Relaxed point defects in Cs2In6Ge3Te14 (P-3m1)

Each is one defect in a periodic cell, named by the atoms that it adds and removes. Nearby atoms may have rearranged, and its site needn't be the most stable one. Unless it was free, the lattice is the bulk crystal's, which may come from another functional.

Cs in place of one In atom (Cs7Ge9In17Te42, charge +2), relaxed in r2SCAN+rVV10:
75
Lattice="0 0 14.7554 12.8748 7.4333 0 0 14.8665 0" pbc="T T T"
Ge 4.26 7.402 0.092
Ge 12.854 7.421 0.072
Te 6.461 13.597 1.379
Te 8.64 17.35 1.535
Te 4.168 2.544 1.608
Te 10.869 13.456 1.623
Te 2.056 6.154 1.729
Te 0.055 9.939 1.689
Te 4.307 10.023 1.745
Te 12.846 9.977 1.732
Te 2.259 13.533 1.699
Te 10.631 20.977 1.705
Te 6.572 6.074 1.804
Te 8.553 9.832 1.766
In 6.405 16.077 2.61
In 10.758 15.971 2.679
In 8.54 12.434 2.79
In 2.083 16.024 2.91
In 12.871 19.901 2.948
In 4.283 5.014 2.963
In 2.216 8.647 2.952
In 6.339 8.587 2.979
In 10.764 8.592 2.963
Cs 0.181 4.699 5.241
Cs 4.079 12.309 5.349
Te 5.93 16.237 5.353
Te 10.188 16.612 5.432
Cs 8.368 5.374 5.523
Te 8.423 12.468 5.557
Te 4.234 4.895 5.747
Te 1.893 8.661 5.718
Te 10.612 8.778 5.734
Te 2.176 16.027 5.691
Te 12.723 19.759 5.721
Te 6.288 8.811 5.757
Ge 8.063 14.997 5.926
Ge 4.126 7.437 6.249
Ge 12.786 7.446 6.233
Te 11.29 15.117 7.483
Ge 8.587 15.216 8.284
Ge 12.843 7.429 8.673
Ge 4.159 7.456 8.686
Te 7.132 13.233 9.143
Te 8.124 17.608 9.072
Te 6.311 6.079 9.184
Te 4.335 9.991 9.213
Te 12.817 9.97 9.247
Te 2.244 13.719 9.169
Te 10.733 20.87 9.199
Te 1.934 6.234 9.291
Cs 8.484 9.338 9.521
Cs 4.023 2.639 9.613
Cs 0.38 10.23 9.733
Cs 10.881 13.089 10.414
In 8.692 17.297 11.821
In 6.675 13.488 11.91
In 2.062 13.665 11.944
In 6.343 6.252 11.972
In 4.312 9.789 11.991
In 10.793 21.07 11.975
In 0.042 2.466 12.068
In 2.089 6.147 12.102
Te 4.33 12.399 13.015
Te 10.836 15.99 12.955
Te 6.543 16.019 13.099
Te 8.554 19.796 13.094
Te 4.298 4.816 13.177
Te 2.079 8.698 13.243
Te 10.649 8.7 13.179
Te 6.593 8.751 13.169
Te 0.001 12.25 13.191
Te 2.287 16.132 13.187
Te 8.705 12.203 13.283
Te 12.818 12.357 13.364
Ge 8.795 14.704 14.433

Cs in place of one In atom (Cs7Ge9In17Te42, charge -2), relaxed in r2SCAN+rVV10:
75
Lattice="0 0 14.7554 12.8748 7.4333 0 0 14.8665 0" pbc="T T T"
Ge 4.305 7.392 0.063
Te 10.56 6.156 1.638
Te 8.531 9.902 1.619
Te 12.822 10.023 1.649
Te 10.733 13.621 1.618
Te 4.261 2.478 1.691
Te 2.003 6.129 1.71
Te 6.482 6.182 1.7
Te 2.201 13.575 1.692
Te 6.056 13.567 1.67
Te 4.229 10.087 1.774
Te 12.845 17.316 1.782
Te 8.471 17.756 2.061
In 8.382 12.522 2.68
In 12.798 19.908 2.837
In 2.047 1.225 2.865
In 4.254 4.999 2.901
In 2.182 8.619 2.949
In 10.719 8.65 2.872
In 6.345 8.695 2.902
In 6.486 16.022 2.857
In 10.518 16.115 2.88
Cs 4.314 12.411 5.221
Te 8.476 12.206 5.414
Cs 12.705 12.347 5.39
Te 2.167 1.28 5.641
Cs 8.521 19.643 5.571
Te 12.757 19.797 5.621
Te 4.3 4.823 5.679
Te 2.04 8.592 5.734
Te 6.461 8.683 5.684
Te 10.627 8.765 5.658
Te 6.267 16.011 5.66
Te 10.754 15.962 5.654
Ge 8.481 14.721 6.122
Ge 4.28 7.363 6.219
Ge 12.82 7.472 6.169
Ge 8.602 14.416 8.533
Ge 0.012 0.034 8.611
Te 10.352 12.578 8.647
Ge 4.313 7.351 8.659
Cs 0.409 10.525 8.977
Te 4.417 9.906 9.138
Te 6.182 13.657 9.118
Te 2.308 13.775 9.103
Te 0.028 2.557 9.156
Te 2.201 5.966 9.25
Te 6.51 6.06 9.175
Te 9.038 16.984 9.176
Te 10.705 21.008 9.151
Cs 4.394 17.29 9.481
Cs 8.443 9.636 9.725
Cs 11.857 14.943 10.701
In 4.254 9.829 11.931
In 2.125 13.702 11.91
In 6.606 13.675 11.896
In 10.814 21.074 11.943
In 0.006 2.525 11.959
In 6.418 6.27 11.954
In 8.64 17.147 11.976
In 2.239 6.063 12.081
Te 8.965 12.641 12.792
Te 6.181 16.249 12.871
Te 1.984 8.692 13.033
Te 0.051 12.222 13.043
Te 8.588 19.792 13.039
Te 2.247 1.324 13.132
Te 10.626 8.731 13.085
Te 4.326 12.394 13.05
Te 12.795 12.436 13.12
Te 6.525 8.777 13.158
Te 4.414 4.844 13.263
Te 10.751 16.506 13.626
Ge 8.829 14.764 14.554
Ge 12.861 7.476 14.747

Cs in place of one In atom (Cs7Ge9In17Te42, charge -4), loosely relaxed in r2SCAN+rVV10:
75
Lattice="0 0 14.7554 12.8748 7.4333 0 0 14.8665 0" pbc="T T T"
Ge 0.013 0.038 0.043
Ge 4.288 7.402 0.146
Te 8.544 9.871 1.566
Te 10.709 13.66 1.582
Te 4.272 2.487 1.662
Te 6.443 6.193 1.736
Te 0.001 9.883 1.707
Te 12.806 9.976 1.699
Te 6.068 13.544 1.747
Te 2.182 13.632 1.665
Te 4.27 10.04 1.818
Te 10.583 20.958 1.858
Te 2.011 6.146 1.987
Te 8.471 17.749 2.118
In 8.417 12.47 2.68
In 2.092 1.257 2.944
In 0.012 12.408 2.943
In 6.463 16.031 2.891
In 10.573 16.144 2.897
In 6.409 8.698 3.004
In 10.682 8.652 2.97
In 4.296 4.934 3.056
In 2.16 8.709 3.089
Te 8.62 12.167 5.411
Cs 4.56 12.341 5.378
Cs 12.711 12.299 5.55
Cs 8.533 19.706 5.588
Te 2.157 1.505 5.686
Te 10.476 8.769 5.727
Te 0.494 12.123 5.666
Te 6.315 16.046 5.695
Te 10.803 15.957 5.672
Te 4.466 4.637 5.786
Te 6.644 8.591 5.754
Te 1.99 9.237 5.796
Ge 4.204 7.384 5.856
Ge 12.831 7.419 5.897
Ge 8.527 14.701 6.07
Ge 0.012 0.042 8.386
Ge 4.246 7.357 8.365
Ge 8.62 14.383 8.49
Te 10.342 12.53 8.766
Te 0.098 2.536 9.137
Te 6.421 6.078 9.123
Te 10.68 6.215 9.07
Te 4.247 9.881 9.108
Cs 0.236 10.546 9.104
Te 6.196 13.627 9.071
Te 2.243 13.711 9.075
Te 2.179 5.975 9.194
Te 9.054 16.951 9.156
Cs 4.357 17.294 9.262
Cs 8.252 9.611 9.646
Cs 11.839 14.872 10.78
In 6.346 6.267 11.888
In 4.195 9.8 11.885
In 12.843 9.927 11.929
In 2.101 13.694 11.866
In 6.567 13.689 11.862
In 8.594 17.147 11.932
In 10.801 21.099 11.863
In 2.246 6.061 12.027
Te 6.096 16.286 12.745
Te 8.941 12.733 12.793
Te 8.553 4.957 12.951
Te 1.948 8.669 13.037
Te 10.565 8.737 13.025
Te 0.019 12.222 12.984
Te 4.303 12.375 13.014
Te 2.185 1.279 13.175
Te 6.443 8.749 13.164
Te 12.866 12.378 13.17
Te 4.39 4.854 13.266
Te 10.683 16.554 13.621
Ge 8.785 14.824 14.584

Cs in place of one In atom (Cs7Ge9In17Te42, charge +1, atomic moments summing to 0.6 μB), relaxed in r2SCAN+rVV10:
75
Lattice="0 0 14.7554 12.8748 7.4333 0 0 14.8665 0" pbc="T T T"
Ge 4.275 7.399 0.077
Ge 12.857 22.275 0.064
Te 10.774 13.541 1.499
Te 0.045 9.958 1.64
Te 4.197 2.538 1.656
Te 2.017 6.13 1.707
Te 10.603 6.163 1.674
Te 8.55 9.894 1.744
Te 4.229 10.02 1.69
Te 12.815 10.046 1.721
Te 6.07 13.472 1.742
Te 2.221 13.564 1.744
Te 6.529 6.162 1.776
In 10.677 16.064 2.544
Te 8.494 17.736 2.497
In 8.424 12.518 2.74
In 6.319 15.978 2.806
In 2.037 1.216 2.899
In 4.27 5.033 2.945
In 2.175 8.614 2.933
In 6.315 8.683 2.941
In 12.82 19.915 2.918
In 10.754 8.646 2.952
Cs 0.102 4.833 5.218
Cs 4.08 12.313 5.209
Te 10.141 16.61 5.362
Cs 8.394 5.379 5.536
Te 8.694 12.484 5.519
Te 5.759 15.923 5.563
Te 2.093 1.266 5.683
Te 4.305 4.91 5.725
Te 1.922 8.664 5.707
Te 10.584 8.727 5.733
Te 6.297 8.884 5.716
Te 12.754 19.734 5.69
Ge 8.079 14.963 5.947
Ge 12.776 7.414 6.22
Ge 4.177 7.456 6.224
Te 11.232 15.24 7.616
Ge 8.593 15.252 8.295
Ge 4.213 7.472 8.667
Ge 12.866 22.226 8.661
Te 2.287 13.67 9.138
Te 7.959 17.619 9.079
Te 6.376 6.124 9.194
Te 4.398 10.008 9.201
Te 7.09 13.288 9.17
Te 10.776 20.781 9.214
Te 1.996 6.258 9.267
Te 12.847 9.887 9.25
Cs 4.021 2.587 9.559
Cs 8.511 9.363 9.563
Cs 0.46 10.2 9.789
Cs 10.824 12.901 10.318
In 8.661 17.286 11.777
In 6.637 13.508 11.941
In 2.11 13.664 11.919
In 6.4 6.213 11.996
In 4.342 9.774 11.977
In 10.82 21.047 11.994
In 0.121 2.43 12.078
In 2.154 6.127 12.067
Te 10.935 15.927 12.602
Te 4.332 12.368 13.047
Te 10.667 8.703 13.123
Te 8.606 19.742 13.142
Te 4.339 4.793 13.171
Te 2.082 8.694 13.174
Te 6.609 8.721 13.179
Te 8.669 12.1 13.199
Te 0.057 12.263 13.196
Te 12.848 12.362 13.238
Te 2.374 16.115 13.173
Te 6.652 15.983 13.28
Ge 9.146 14.557 14.085

Cs in place of one In atom (Cs7Ge9In17Te42, charge -1, atomic moments summing to 0.6 μB), loosely relaxed in r2SCAN+rVV10:
75
Lattice="0 0 14.7554 12.8748 7.4333 0 0 14.8665 0" pbc="T T T"
Ge 12.847 7.46 0.001
Ge 4.298 7.392 0.071
Te 10.592 6.143 1.615
Te 8.552 9.916 1.645
Te 12.852 10.008 1.638
Te 10.782 13.582 1.63
Te 2.026 6.097 1.701
Te 6.515 6.17 1.7
Te 4.24 10.048 1.727
Te 6.17 13.522 1.704
Te 2.247 13.564 1.678
Te 4.285 17.332 1.691
Te 12.863 17.303 1.791
Te 8.519 17.775 2.092
In 8.479 12.498 2.796
In 6.527 16.023 2.821
In 12.841 19.909 2.819
In 2.071 1.206 2.866
In 4.288 4.992 2.901
In 2.201 8.589 2.932
In 10.747 8.634 2.855
In 6.357 8.677 2.893
In 10.541 16.088 2.874
Cs 4.348 12.425 5.195
Cs 12.767 12.32 5.443
Te 2.171 1.297 5.647
Te 10.625 8.765 5.64
Te 8.558 12.242 5.559
Te 6.284 16.024 5.623
Cs 8.543 19.69 5.577
Te 12.759 19.817 5.61
Te 4.382 4.82 5.681
Te 2.031 8.523 5.714
Te 6.429 8.753 5.678
Te 10.779 15.953 5.674
Ge 8.493 14.776 6.148
Ge 4.298 7.354 6.208
Ge 12.824 7.488 6.165
Ge 4.325 7.349 8.648
Ge 12.841 7.479 8.61
Ge 8.394 14.621 8.573
Cs 0.545 10.546 8.808
Te 5.914 14.042 9.033
Te 4.481 9.901 9.143
Te 9.926 12.632 9.08
Te 2.278 13.851 9.128
Te 10.733 20.899 9.147
Te 2.179 6.021 9.241
Te 6.459 5.964 9.182
Te 12.718 9.998 9.174
Te 9.027 17.107 9.21
Cs 8.476 9.31 9.629
Cs 4.204 2.581 9.721
Cs 11.923 15.11 10.606
In 6.496 13.721 11.742
In 4.277 9.806 11.93
In 2.111 13.693 11.933
In 10.826 21.042 11.942
In 6.396 6.218 11.964
In 12.866 9.943 11.98
In 8.649 17.175 12
In 2.224 6.056 12.086
Te 8.995 12.67 12.345
Te 4.354 12.39 13.035
Te 12.726 12.466 13.043
Te 6.292 16.172 13.049
Te 2.249 1.327 13.128
Te 2.017 8.679 13.071
Te 6.543 8.735 13.141
Te 10.626 8.693 13.104
Te 0.055 12.195 13.066
Te 8.593 19.793 13.08
Te 4.384 4.8 13.261
Te 10.737 16.385 13.629
Ge 8.872 14.592 14.389

Cs in place of one Ge atom (Cs7Ge8In18Te42, charge +1), relaxed in r2SCAN+rVV10:
75
Lattice="0 0 14.7554 12.8748 7.4333 0 0 14.8665 0" pbc="T T T"
Ge 12.718 7.521 0.288
Te 0.03 9.775 1.442
Te 10.806 13.384 1.433
Te 2.028 6.139 1.594
Te 6.512 6.098 1.617
Te 8.626 9.88 1.615
Te 4.321 9.982 1.561
Te 6.314 13.533 1.633
Te 4.235 17.305 1.573
Te 8.597 17.458 1.753
Te 0.031 2.451 1.87
Te 10.555 6.231 1.862
Te 2.202 13.299 2.577
In 10.707 15.884 2.557
In 4.245 4.982 2.81
In 2.23 8.634 2.82
In 6.413 8.618 2.807
In 8.577 12.413 2.815
In 6.428 16.061 2.805
In 12.577 19.508 2.938
In 2.236 16.07 3.149
In 10.665 8.75 3.226
Cs 8.017 5.058 5.182
Cs 0.193 4.747 5.25
Cs 4.818 12.307 5.336
Te 11.112 15.783 5.398
Te 4.063 5.068 5.594
Te 6.669 8.722 5.58
Te 2.175 9.038 5.566
Te 9.053 12.524 5.568
Te 6.082 16.13 5.585
Te 11.623 18.493 5.587
Te 2.894 1.734 5.772
Te 10.443 9.086 5.888
Ge 8.492 15.063 5.914
Ge 4.335 7.627 5.993
Cs 0.33 14.14 5.962
Ge 4.305 7.564 8.447
Ge 8.62 15.006 8.382
Te 2.146 6.194 9.001
Te 6.557 6.371 9.024
Te 6.392 13.738 8.974
Te 10.794 13.686 8.986
Te 8.631 17.527 9.038
Te 4.206 10.091 9.087
Cs 8.387 10.062 9.306
Te 12.532 10.065 9.254
Te 2.293 14.027 9.284
Te 10.805 20.955 9.267
Cs 4.439 2.712 9.435
Ge 12.842 7.579 9.387
Cs 0.068 9.828 9.591
In 6.494 13.707 11.745
In 2.279 6.226 11.771
In 6.374 6.292 11.798
In 10.656 13.702 11.765
In 8.579 17.28 11.806
In 4.31 9.863 11.852
In 0.047 2.448 12.078
In 2.064 13.697 12.135
In 10.842 20.986 12.127
Te 4.332 4.806 12.972
Te 0.009 5.066 13.015
Te 2.078 8.701 13.032
Te 8.567 12.288 12.972
Te 6.327 16.171 13.005
Te 10.812 16.168 13.033
Te 8.511 4.935 13.072
Te 6.568 8.764 13.056
Te 0.063 12.061 13.064
Te 4.361 12.411 13.061
Te 2.314 1.371 13.182
Te 10.729 8.649 13.33
Ge 4.308 7.445 14.715
Ge 8.55 14.76 14.662

Cs in place of one Ge atom (Cs7Ge8In18Te42, charge +3), relaxed in r2SCAN+rVV10:
75
Lattice="0 0 14.7554 12.8748 7.4333 0 0 14.8665 0" pbc="T T T"
Ge 12.718 7.523 0.26
Te 6.575 6.119 1.482
Te 8.545 9.934 1.514
Te 0.086 9.966 1.534
Te 10.873 13.531 1.492
Te 4.293 17.248 1.532
Te 2.011 6.153 1.565
Te 4.339 10.059 1.617
Te 6.331 13.505 1.623
Te 8.56 17.468 1.577
Te 10.641 6.191 1.947
Te 12.838 9.966 1.947
In 4.304 4.988 2.561
In 10.72 16.066 2.561
In 6.4 8.594 2.751
In 2.256 8.651 2.776
In 8.632 12.457 2.76
In 6.509 16.013 2.78
In 10.536 8.774 3.081
Te 2.371 13.498 3.08
In 2.239 1.427 3.152
In 12.748 19.653 3.157
Cs 0.109 5.35 5.015
Cs 8.299 19.51 5.015
Te 4.42 4.754 5.431
Cs 5.068 11.929 5.38
Te 10.971 16.092 5.43
Te 6.723 8.149 5.511
Te 9.183 12.392 5.519
Te 2.096 8.855 5.556
Te 6.254 16.04 5.56
Te 9.793 9.213 5.711
Te 2.66 2.601 5.786
Te 11.936 18.708 5.792
Ge 4.197 7.444 5.993
Cs 0.105 14.806 5.971
Ge 8.536 14.939 5.998
Ge 4.239 7.388 8.449
Ge 8.597 14.935 8.454
Te 2.048 6.111 9.014
Te 6.456 6.135 8.986
Te 4.246 9.948 8.98
Te 10.785 13.633 8.987
Te 6.367 13.663 8.983
Te 8.618 17.467 9.019
Te 10.622 6.25 9.294
Te 12.763 9.972 9.298
Te 2.118 13.666 9.267
Ge 12.811 7.469 9.474
Cs 8.459 9.991 9.464
Cs 0.032 9.841 9.629
Cs 4.372 17.374 9.638
In 2.211 6.221 11.78
In 6.346 6.239 11.76
In 4.303 9.836 11.757
In 6.506 13.659 11.758
In 10.653 13.689 11.762
In 8.602 17.269 11.787
In 0.063 2.447 12.145
In 10.779 21.027 12.145
In 2.089 13.663 12.159
Te 4.283 4.855 13.026
Te 2.066 8.728 12.986
Te 6.558 8.733 12.975
Te 8.591 12.259 12.969
Te 6.355 16.141 12.996
Te 10.823 16.161 13.039
Te 8.481 4.918 13.063
Te 4.367 12.343 13.052
Te 12.858 12.49 13.062
Te 0.006 12.183 13.195
Te 2.322 16.196 13.227
Te 10.729 8.674 13.393
Ge 4.318 7.47 14.618
Ge 8.574 14.817 14.627

Cs in place of one Ge atom (Cs7Ge8In18Te42, charge -1), relaxed in r2SCAN+rVV10:
75
Lattice="0 0 14.7554 12.8748 7.4333 0 0 14.8665 0" pbc="T T T"
Ge 4.29 7.438 -0.001
Cs 12.869 7.439 0
Ge 8.585 14.861 0.001
Te 6.518 6.116 1.649
Te 2.028 6.154 1.646
Te 6.344 13.542 1.65
Te 8.558 17.455 1.648
Te 8.654 9.875 1.688
Te 0.005 9.985 1.688
Te 4.324 10.027 1.653
Te 10.844 13.596 1.65
Te 4.242 17.314 1.694
Te 2.479 13.438 2.241
Te 0.007 2.86 2.26
Te 10.404 20.871 2.251
In 4.263 5.014 2.842
In 6.409 8.625 2.835
In 2.205 8.661 2.834
In 8.605 12.443 2.832
In 6.476 16.052 2.842
In 10.673 16.103 2.834
In 10.794 8.636 3.049
In 0.003 12.462 3.043
In 2.091 16.068 3.039
Te 4.255 4.892 5.626
Te 2.105 8.727 5.62
Te 6.513 8.673 5.619
Te 8.622 12.329 5.619
Cs 4.301 12.37 5.575
Cs 12.866 12.41 5.585
Te 6.367 16.104 5.626
Te 10.769 16.174 5.618
Cs 8.568 19.812 5.579
Te 10.639 8.712 5.804
Te 0.002 12.285 5.798
Te 2.238 16.147 5.792
Ge 4.291 7.433 6.154
Ge -0.001 14.862 6.175
Ge 8.586 14.868 6.159
Ge 4.29 7.433 8.597
Ge 0.009 14.867 8.57
Ge 8.582 14.866 8.603
Te 0.008 2.579 8.944
Te 2.239 13.578 8.95
Te 10.645 6.148 8.955
Te 2.103 6.133 9.137
Te 6.507 6.194 9.127
Te 4.258 9.972 9.134
Te 6.355 13.632 9.135
Te 10.765 13.565 9.134
Te 8.622 17.408 9.127
Cs 4.307 2.487 9.171
Cs 0.01 9.892 9.174
Cs 8.568 9.932 9.163
In -0.001 2.408 11.7
In 10.785 6.234 11.708
In 2.083 13.665 11.705
In 2.202 6.198 11.921
In 6.4 6.247 11.912
In 4.272 9.857 11.921
In 10.667 13.637 11.92
In 6.467 13.676 11.919
In 8.614 17.285 11.911
Te 2.47 1.429 12.503
Te 10.394 8.866 12.494
Te 12.867 19.449 12.5
Te 4.318 4.846 13.107
Te 8.637 4.986 13.055
Te 2.032 8.704 13.103
Te 6.532 8.756 13.106
Te 8.55 12.273 13.104
Te 12.869 12.313 13.064
Te 4.223 12.425 13.066
Te 10.848 16.144 13.108
Te 6.359 16.185 13.106

Cs in place of one Ge atom (Cs7Ge8In18Te42, charge -3), relaxed in r2SCAN+rVV10:
75
Lattice="0 0 14.7554 12.8748 7.4333 0 0 14.8665 0" pbc="T T T"
Ge 4.293 7.433 0.009
Ge 8.587 14.864 0.007
Ge 12.866 7.431 0.206
Te 4.465 2.58 1.485
Te 8.479 9.968 1.528
Te 12.87 17.189 1.508
Te 2.076 6.126 1.687
Te 6.559 6.168 1.715
Te 4.27 9.997 1.691
Te 10.804 13.549 1.704
Te 6.35 13.6 1.677
Te 8.621 17.449 1.706
Te 10.656 6.153 1.805
Te 12.859 9.992 1.886
Te 2.223 13.577 1.925
In 2.374 1.392 2.886
In 4.322 5.012 2.917
In 2.162 8.631 2.92
In 6.396 8.672 2.921
In 8.558 12.419 2.916
In 6.495 16.102 2.916
In 10.705 16.056 2.923
In 12.83 19.585 2.942
In 10.531 8.741 2.986
Cs 0.159 14.871 5.08
Cs 8.57 4.98 5.431
Cs 4.449 12.271 5.384
Cs 12.819 12.407 5.424
Te 2.953 1.804 5.556
Te 12.655 18.98 5.615
Te 4.086 4.911 5.669
Te 6.593 8.656 5.681
Te 2.093 8.914 5.672
Te 10.023 8.929 5.668
Te 8.685 12.208 5.674
Te 6.246 15.956 5.666
Te 10.736 16.243 5.68
Ge 4.271 7.504 6.008
Ge 8.578 14.8 6.001
Ge 12.834 7.431 8.358
Ge 4.273 7.471 8.468
Ge 8.575 14.831 8.461
Te 8.63 17.383 9.047
Te 2.094 6.147 9.068
Te 6.506 6.238 9.054
Te 4.219 10.005 9.099
Te 10.752 13.525 9.082
Te 6.347 13.611 9.089
Te 12.853 9.981 9.248
Te 2.183 13.598 9.239
Te 10.64 6.158 9.272
Cs 4.206 2.428 9.389
Cs 8.682 9.858 9.398
Cs 0.002 10.026 9.385
In 2.19 6.229 11.838
In 6.394 6.238 11.825
In 8.598 17.279 11.818
In 4.309 9.863 11.867
In 6.489 13.638 11.858
In 10.688 13.654 11.852
In 0.027 2.394 11.976
In 2.081 13.687 11.97
In 10.803 21.092 11.995
Te 4.292 4.845 13.019
Te 6.354 16.154 13.037
Te 10.847 16.174 13.033
Te 0.006 4.994 13.124
Te 2.067 8.726 13.069
Te 6.564 8.734 13.051
Te 8.594 12.271 13.066
Te 4.317 12.377 13.136
Te 8.535 19.789 13.104
Te 2.259 16.167 13.243
Te 10.676 8.713 13.258
Te 0.014 12.298 13.251

Cs in place of one Ge atom (Cs7Ge8In18Te42, charge +2, atomic moments summing to 0.6 μB), relaxed in r2SCAN+rVV10:
75
Lattice="0 0 14.7554 12.8748 7.4333 0 0 14.8665 0" pbc="T T T"
Ge 12.752 7.496 0.124
Te 6.575 6.118 1.49
Te 8.562 9.924 1.497
Te 0.099 10.006 1.548
Te 10.877 13.535 1.497
Te 4.264 17.214 1.546
Te 2.016 6.157 1.577
Te 8.557 17.466 1.581
Te 4.344 10.066 1.656
Te 6.33 13.496 1.654
Te 10.64 6.169 1.895
Te 12.852 9.98 1.903
In 4.306 4.968 2.544
In 10.733 16.076 2.542
In 6.42 8.596 2.754
In 2.251 8.659 2.786
In 8.643 12.44 2.759
In 6.503 16.01 2.783
In 10.592 8.738 3.024
In 2.184 1.417 3.176
In 12.724 19.698 3.185
Te 2.351 13.502 3.285
Cs 0.113 5.316 5.012
Cs 8.3 19.526 4.998
Te 4.422 4.761 5.42
Te 10.974 16.082 5.418
Te 6.743 8.151 5.512
Cs 5.069 11.93 5.456
Te 9.189 12.379 5.516
Te 2.094 8.836 5.57
Te 9.812 9.195 5.645
Te 6.274 16.043 5.566
Te 2.677 2.591 5.789
Te 11.944 18.698 5.798
Ge 4.203 7.438 6.018
Ge 8.551 14.937 6.019
Cs 0.087 14.824 6.186
Ge 4.227 7.378 8.479
Ge 8.608 14.948 8.48
Te 2.035 6.101 9.027
Te 6.449 6.133 9.004
Te 4.212 9.943 8.994
Te 10.793 13.639 9.004
Te 6.367 13.691 8.995
Te 8.637 17.48 9.027
Te 10.632 6.211 9.183
Te 12.755 9.983 9.195
Te 2.174 13.648 9.17
Cs 8.499 9.953 9.461
Cs 4.316 2.509 9.646
Cs 0.026 9.889 9.631
Ge 12.839 7.454 9.804
In 2.193 6.232 11.8
In 6.355 6.223 11.779
In 4.294 9.858 11.775
In 6.486 13.653 11.775
In 10.668 13.696 11.781
In 8.582 17.283 11.801
In 0.04 2.475 11.995
In 2.11 13.659 12.004
In 10.757 21.025 11.986
Te 4.272 4.861 13.033
Te 2.056 8.741 12.998
Te 6.549 8.735 12.969
Te 8.587 12.262 12.961
Te 6.34 16.146 13.004
Te 10.811 16.174 13.042
Te 8.502 4.927 13.073
Te 0.003 12.242 13.146
Te 4.345 12.357 13.082
Te 12.857 12.475 13.077
Te 2.265 1.317 13.168
Te 10.741 8.659 13.316
Ge 4.317 7.481 14.617
Ge 8.561 14.815 14.62

Cs in place of one Ge atom (Cs7Ge8In18Te42, charge -2, atomic moments summing to 0.6 μB), loosely relaxed in r2SCAN+rVV10:
75
Lattice="0 0 14.7554 12.8748 7.4333 0 0 14.8665 0" pbc="T T T"
Ge 12.849 7.433 0.231
Te 0.007 9.726 1.48
Te 8.504 9.943 1.53
Te 4.413 17.408 1.51
Te 4.305 10.002 1.646
Te 10.789 13.483 1.564
Te 2.048 6.145 1.659
Te 6.537 6.133 1.675
Te 6.336 13.581 1.688
Te 10.574 6.197 1.809
Te 8.646 17.47 1.763
Te 0.03 2.542 1.896
Te 2.174 13.481 2.075
In 10.714 15.952 2.811
In 4.286 5.014 2.875
In 2.208 8.644 2.885
In 6.401 8.641 2.881
In 8.567 12.411 2.875
In 6.499 16.096 2.874
In 12.673 19.542 2.884
In 10.584 8.776 3.015
In 2.356 16.191 2.973
Cs 0.159 14.638 5.181
Cs 0.051 4.824 5.382
Cs 8.249 4.926 5.39
Cs 4.687 12.271 5.37
Te 2.908 1.743 5.643
Te 4.069 4.977 5.641
Te 2.142 8.989 5.635
Te 8.849 12.255 5.633
Te 10.983 15.898 5.595
Te 6.248 16.079 5.645
Te 12.085 18.834 5.574
Te 6.627 8.675 5.65
Te 10.141 9.084 5.7
Ge 4.295 7.556 6.023
Ge 8.552 14.864 5.988
Ge 12.855 7.525 8.419
Ge 4.282 7.513 8.483
Ge 8.597 14.882 8.452
Te 2.097 6.186 9.042
Te 8.71 17.429 9.02
Te 6.517 6.275 9.05
Te 4.23 10.047 9.101
Te 10.743 13.523 9.055
Te 6.342 13.696 9.054
Te 10.665 6.214 9.306
Te 12.861 10.048 9.325
Te 2.186 13.649 9.273
Cs 4.18 2.463 9.5
Cs 8.712 9.86 9.49
Cs 0.036 10.077 9.541
In 2.196 6.241 11.811
In 6.395 6.239 11.822
In 6.471 13.669 11.824
In 10.697 13.651 11.82
In 8.593 17.299 11.793
In 4.322 9.883 11.869
In 0.044 2.408 12.047
In 2.073 13.67 12.01
In 10.8 21.1 12.031
Te 4.29 4.848 12.999
Te 2.073 8.735 13.042
Te 6.565 8.737 13.047
Te 8.576 12.3 13.041
Te 6.341 16.188 12.988
Te 10.824 16.16 13.018
Te 8.527 4.922 13.112
Te 0.016 5.032 13.125
Te 4.337 12.389 13.147
Te 10.696 8.716 13.314
Te 0.002 12.286 13.276
Te 2.254 16.14 13.301
Ge 4.292 7.439 14.733
Ge 8.597 14.829 14.703

Cs in place of one Te atom (Cs7Ge9In18Te41, charge +1), relaxed in r2SCAN+rVV10:
75
Lattice="0 0 14.7554 12.8748 7.4333 0 0 14.8665 0" pbc="T T T"
Ge 8.549 14.871 0.05
Te 2.064 6.124 1.545
Te 0.036 2.58 1.56
Te 6.549 6.164 1.607
Te 2.217 13.537 1.612
Te 10.598 6.164 1.679
Te 4.278 10.032 1.663
Te 8.597 9.974 1.722
Te 12.83 17.301 1.714
Te 10.874 13.51 1.76
Te 6.359 13.567 1.794
Te 4.388 17.293 1.773
Te 8.621 17.41 1.787
In 4.318 5.037 2.799
In 2.2 8.606 2.835
In 6.383 8.649 2.837
In 2.099 16.033 2.808
In 12.846 19.879 2.84
In 10.818 8.674 2.853
In 8.619 12.477 3.007
In 10.689 15.987 2.992
In 6.559 16.036 3.077
Cs 0.488 4.72 4.646
Cs 8.596 4.998 5.311
Cs 4.238 12.366 5.318
Te 4.394 4.875 5.583
Te 2.052 8.576 5.617
Te 6.497 8.73 5.611
Te 10.796 8.859 5.638
Te 2.282 16.046 5.59
Te 12.815 19.751 5.614
Te 8.444 12.313 5.804
Te 10.851 16.056 5.796
Te 6.511 16.179 5.869
Ge 4.318 7.413 6.122
Ge 0.033 14.856 6.132
Ge 8.652 14.826 6.525
Cs 11.594 12.914 7.987
Ge 4.351 7.426 8.558
Ge 0.041 14.786 8.568
Te 0.262 2.423 9.139
Te 2.22 6.069 9.113
Te 6.495 6.078 9.137
Te 10.657 6.185 9.103
Te 4.28 9.966 9.089
Te 2.25 13.548 9.132
Ge 8.654 14.835 9.076
Te 6.32 13.653 9.211
Te 8.522 17.444 9.216
Cs 4.369 17.301 9.512
Cs 8.323 9.62 9.558
Cs 0.081 10.21 9.568
In 10.12 13.982 11.45
In 2.141 6.247 11.891
In 6.292 6.234 11.916
In 10.747 6.247 11.888
In 4.257 9.862 11.878
In 12.835 9.875 11.905
In 2.038 13.728 11.908
In 6.343 13.674 11.98
In 8.497 17.396 11.986
Te 12.497 12.598 12.521
Te 8.526 12.286 12.983
Te 10.778 16.191 13.014
Te 2.217 1.362 13.138
Te 4.201 4.829 13.117
Te 2.007 8.749 13.071
Te 6.512 8.763 13.078
Te 10.588 8.753 13.075
Te 4.172 12.374 13.143
Te 12.829 19.714 13.075
Te 8.528 5.054 13.15
Te 6.322 16.167 13.238
Ge 12.849 7.427 14.737
Ge 4.282 7.459 14.732
